Relaxed structures: Fm-3m PbS(100) on I4/mmm Ba2SnO4(001)

5 cells of PbS(100) on 5 of Ba2SnO4(001), with [03-1] along [2-10]; the film is strained by −1.4% and −1.4% in the plane and +0.6% along its normal. The learned potential PET-MAD placed the film on the substrate, for up to three pairs of terminations. DFT then relaxed up to 6 Å on each side of the interface, with the rest of the substrate held and the rest of the film rigid, and the same atoms of each slab alone.

The interface (30 Ba, 60 O, 40 Pb, 40 S and 15 Sn atoms), relaxed in r2SCAN+rVV10:
185
Lattice="4.1438 8.2876 0 -8.2876 4.1438 0 0 0 56" pbc="T T F"
O -0.004 0.004 7.345
O -4.148 4.147 7.345
O -0.004 4.147 7.345
O -4.148 8.291 7.345
O -0.004 8.291 7.345
Ba -2.071 2.072 7.442
Ba -6.215 6.216 7.442
Ba -2.071 6.216 7.442
Ba 2.072 6.216 7.442
Ba -2.071 10.36 7.442
Sn -0.004 0.001 9.384
O -4.146 2.074 9.387
O -0.002 2.074 9.387
O -6.219 4.144 9.386
Sn -4.148 4.145 9.384
O -2.075 4.144 9.386
Sn -0.004 4.145 9.384
O 2.069 4.144 9.386
O -4.146 6.217 9.387
O -0.002 6.217 9.387
Sn -4.148 8.289 9.384
O -2.075 8.288 9.386
Sn -0.004 8.289 9.384
O 2.069 8.288 9.386
O -4.146 10.361 9.387
Ba -2.076 2.071 11.329
Ba -6.22 6.215 11.329
Ba -2.076 6.215 11.329
Ba 2.068 6.215 11.329
Ba -2.076 10.359 11.329
O -0.001 0.005 11.453
O -4.145 4.149 11.453
O -0.001 4.149 11.453
O -4.145 8.292 11.453
O -0.001 8.292 11.453
O -2.072 2.072 13.949
O -6.216 6.216 13.949
O -2.072 6.216 13.949
O 2.072 6.216 13.949
O -2.072 10.359 13.949
Ba 0 0 14.074
Ba -4.144 4.144 14.074
Ba 0 4.144 14.074
Ba -4.144 8.288 14.074
Ba 0 8.288 14.074
O -4.144 2.072 16.02
Sn -2.072 2.072 16.02
O 0 2.072 16.02
O -6.216 4.144 16.02
O -2.072 4.144 16.02
O 2.072 4.144 16.02
Sn -6.216 6.216 16.02
O -4.144 6.216 16.02
Sn -2.072 6.216 16.02
O 0 6.216 16.02
Sn 2.072 6.216 16.02
O -2.072 8.288 16.02
O 2.072 8.288 16.02
O -4.144 10.359 16.02
Sn -2.072 10.359 16.02
Ba 0 0 17.966
Ba -4.144 4.144 17.966
Ba 0 4.144 17.966
Ba -4.144 8.288 17.966
Ba 0 8.288 17.966
O -2.072 2.072 18.091
O -6.216 6.216 18.091
O -2.072 6.216 18.091
O 2.072 6.216 18.091
O -2.072 10.359 18.091
O 0.02 0.079 20.567
O -4.075 4.149 20.628
O -0.068 4.139 20.629
O -4.172 8.212 20.565
O 0.007 8.29 20.589
Ba -2.067 2.088 20.722
Ba -6.215 6.217 20.711
Ba -2.079 6.197 20.721
Ba 2.046 6.212 20.708
Ba -2.045 10.367 20.707
O -4.144 10.36 22.491
O 2.056 4.13 22.643
O -6.201 4.161 22.635
Sn -4.146 8.297 22.618
O -2.064 8.284 22.59
O 2.065 8.294 22.607
Sn -4.14 12.422 22.621
O -4.131 2.099 22.703
O -0.016 2.087 22.721
Sn -4.147 4.148 22.708
Sn 0.001 4.144 22.707
O -4.129 6.203 22.711
O -0.011 6.193 22.703
Sn -0.001 8.29 22.652
O -2.072 4.144 22.853
Ba -2.053 2.009 24.63
Ba -6.22 6.228 24.575
Ba -2.085 6.276 24.629
Ba 2.1 6.285 24.611
O -4.096 8.375 24.622
Ba -2.107 10.297 24.608
O -4.18 12.334 24.627
O -0.003 8.291 24.67
O 0.119 4.108 24.847
O -4.272 4.193 24.843
Pb 0.567 3.884 27.27
Pb -4.77 4.491 27.254
S 0.332 0.972 27.731
S -2.113 4.228 27.719
S -4.596 7.479 27.742
S 1.196 6.672 27.815
S -1.3 10.055 27.821
Pb -4.197 10.447 27.829
Pb -1.748 7.262 27.983
Pb 1.622 9.447 27.994
Pb 0.458 0.971 30.552
Pb -4.717 7.481 30.55
S -4.197 10.444 30.554
S -2.538 1.304 30.67
S 0.744 3.818 30.661
Pb -2.129 4.221 30.684
S -5.003 4.631 30.652
Pb 1.192 6.61 30.717
S -1.716 7.137 30.66
Pb -1.303 10.122 30.732
S 0.355 0.912 33.693
Pb -2.545 1.326 33.693
Pb 0.77 3.812 33.693
S -2.131 4.227 33.693
Pb -5.032 4.641 33.693
S 1.184 6.713 33.693
Pb -1.717 7.128 33.693
S -4.617 7.542 33.693
S -1.302 10.028 33.693
Pb -4.203 10.443 33.693
Pb 0.355 0.912 36.684
S -2.545 1.326 36.684
S 0.77 3.812 36.684
Pb -2.131 4.227 36.684
S -5.032 4.641 36.684
Pb 1.184 6.713 36.684
S -1.717 7.128 36.684
Pb -4.617 7.542 36.684
Pb -1.302 10.028 36.684
S -4.203 10.443 36.684
S 0.355 0.912 39.675
Pb -2.545 1.326 39.675
Pb 0.77 3.812 39.675
S -2.131 4.227 39.675
Pb -5.032 4.641 39.675
S 1.184 6.713 39.675
Pb -1.717 7.128 39.675
S -4.617 7.542 39.675
S -1.302 10.028 39.675
Pb -4.203 10.443 39.675
Pb 0.355 0.912 42.666
S -2.545 1.326 42.666
S 0.77 3.812 42.666
Pb -2.131 4.227 42.666
S -5.032 4.641 42.666
Pb 1.184 6.713 42.666
S -1.717 7.128 42.666
Pb -4.617 7.542 42.666
Pb -1.302 10.028 42.666
S -4.203 10.443 42.666
S 0.362 0.909 45.829
Pb -2.54 1.324 45.774
Pb 0.775 3.81 45.774
S -2.124 4.224 45.829
Pb -5.027 4.639 45.774
S 1.191 6.71 45.829
Pb -1.711 7.125 45.774
S -4.61 7.539 45.829
S -1.295 10.025 45.829
Pb -4.198 10.44 45.774
Pb 0.354 0.903 48.626
S -2.542 1.323 48.56
S 0.773 3.809 48.56
Pb -2.132 4.218 48.626
S -5.029 4.638 48.56
Pb 1.183 6.704 48.626
S -1.714 7.124 48.56
Pb -4.618 7.533 48.626
Pb -1.303 10.019 48.626
S -4.2 10.439 48.56

The strained slab of Fm-3m PbS(100) alone (40 Pb and 40 S atoms), relaxed in r2SCAN+rVV10:
80
Lattice="4.1438 8.2876 0 -8.2876 4.1438 0 0 0 34.56" pbc="T T F"
Pb -2.553 1.324 6.833
Pb 0.762 3.81 6.833
Pb -5.039 4.639 6.833
Pb -1.724 7.125 6.833
Pb -4.21 10.44 6.833
S 0.352 0.917 6.899
S -2.134 4.232 6.899
S 1.181 6.718 6.899
S -4.62 7.547 6.899
S -1.305 10.033 6.899
S -2.547 1.331 9.63
S 0.768 3.817 9.63
S -5.034 4.646 9.63
S -1.719 7.132 9.63
S -4.205 10.447 9.63
Pb 0.352 0.917 9.684
Pb -2.135 4.232 9.684
Pb 1.18 6.719 9.684
Pb -4.621 7.547 9.684
Pb -1.306 10.034 9.684
S 0.347 0.92 12.794
Pb -2.553 1.334 12.794
Pb 0.762 3.82 12.794
S -2.139 4.235 12.794
Pb -5.04 4.649 12.794
S 1.176 6.721 12.794
Pb -1.725 7.135 12.794
S -4.625 7.55 12.794
S -1.31 10.036 12.794
Pb -4.211 10.45 12.794
Pb 0.347 0.92 15.785
S -2.553 1.334 15.785
S 0.762 3.82 15.785
Pb -2.139 4.235 15.785
S -5.04 4.649 15.785
Pb 1.176 6.721 15.785
S -1.725 7.135 15.785
Pb -4.625 7.55 15.785
Pb -1.31 10.036 15.785
S -4.211 10.45 15.785
S 0.347 0.92 18.776
Pb -2.553 1.334 18.776
Pb 0.762 3.82 18.776
S -2.139 4.235 18.776
Pb -5.04 4.649 18.776
S 1.176 6.721 18.776
Pb -1.725 7.135 18.776
S -4.625 7.55 18.776
S -1.31 10.036 18.776
Pb -4.211 10.45 18.776
Pb 0.347 0.92 21.767
S -2.553 1.334 21.767
S 0.762 3.82 21.767
Pb -2.139 4.235 21.767
S -5.04 4.649 21.767
Pb 1.176 6.721 21.767
S -1.725 7.135 21.767
Pb -4.625 7.55 21.767
Pb -1.31 10.036 21.767
S -4.211 10.45 21.767
S 0.354 0.916 24.93
Pb -2.548 1.332 24.875
Pb 0.767 3.818 24.875
S -2.132 4.231 24.93
Pb -5.035 4.647 24.875
S 1.183 6.718 24.93
Pb -1.72 7.133 24.875
S -4.618 7.546 24.93
S -1.303 10.033 24.93
Pb -4.206 10.448 24.875
Pb 0.346 0.91 27.727
S -2.55 1.331 27.662
S 0.765 3.817 27.662
Pb -2.14 4.225 27.727
S -5.037 4.646 27.662
Pb 1.175 6.712 27.727
S -1.721 7.132 27.662
Pb -4.626 7.54 27.727
Pb -1.311 10.027 27.727
S -4.208 10.447 27.662
